Relaxed crystal structures

CsBeP (P4/nmm), relaxed in r2SCAN:
{"group": "P4/nmm", "origin": 2, "cell": {"a": 3.854, "c": 13.065}, "sites": [["Cs", "2c", 0.25, 0.25, 0.2465], ["Be", "2a", 0.75, 0.25, 0], ["P", "2c", 0.25, 0.25, 0.9074]]}

Sr2BeP2 (Cmc21), relaxed in r2SCAN:
{"group": "Cmc2_1", "cell": {"a": 3.992, "b": 17.031, "c": 7.293}, "sites": [["Sr", "4a", 0, 0.026, 0], ["Sr", "4a", 0, 0.2128, 0.3016], ["Be", "4a", 0, 0.3779, 0.0755], ["P", "4a", 0, 0.155, 0.7023], ["P", "4a", 0, 0.4203, 0.8007]]}
